Relaxed crystal structures

Ag2ZrAl (Fm-3m), relaxed in r2SCAN:
{"group": "Fm-3m", "cell": {"a": 6.599}, "sites": [["Ag", "8c", 0.25, 0.25, 0.25], ["Zr", "4a", 0, 0, 0], ["Al", "4b", 0.5, 0.5, 0.5]]}

Mg3Zr5 (Amm2), relaxed in r2SCAN:
{"group": "Amm2", "cell": {"a": 5.07, "b": 6.254, "c": 11.491}, "sites": [["Mg", "4d", 0, 0.2565, 0.25], ["Mg", "2b", 0.5, 0, 0.1627], ["Zr", "2a", 0, 0, -0.0054], ["Zr", "2a", 0, 0, 0.493], ["Zr", "2b", 0.5, 0, 0.6533], ["Zr", "4e", 0.5, 0.2481, 0.4154]]}

Mg3Zr5 (R-3m), no spin, relaxed in r2SCAN:
{"group": "R-3m", "cell": {"a": 6.227, "c": 16.141}, "sites": [["Mg", "9e", 0.5, 0, 0], ["Zr", "3a", 0, 0, 0], ["Zr", "3b", 0, 0, 0.5], ["Zr", "9d", 0.5, 0, 0.5]]}

HfZr3 (P-6m2), relaxed in r2SCAN:
{"group": "P-6m2", "cell": {"a": 3.23, "c": 10.261}, "sites": [["Hf", "1a", 0, 0, 0], ["Zr", "1b", 0, 0, 0.5], ["Zr", "2h", "1/3", "2/3", 0.247]]}

Ho3Zr2Sn3 (P63/mcm), relaxed in r2SCAN:
{"group": "P6_3/mcm", "cell": {"a": 8.788, "c": 6.093}, "sites": [["Ho", "6g", 0.2413, 0, 0.25], ["Zr", "4d", "1/3", "2/3", 0], ["Sn", "6g", 0.6012, 0, 0.25]]}
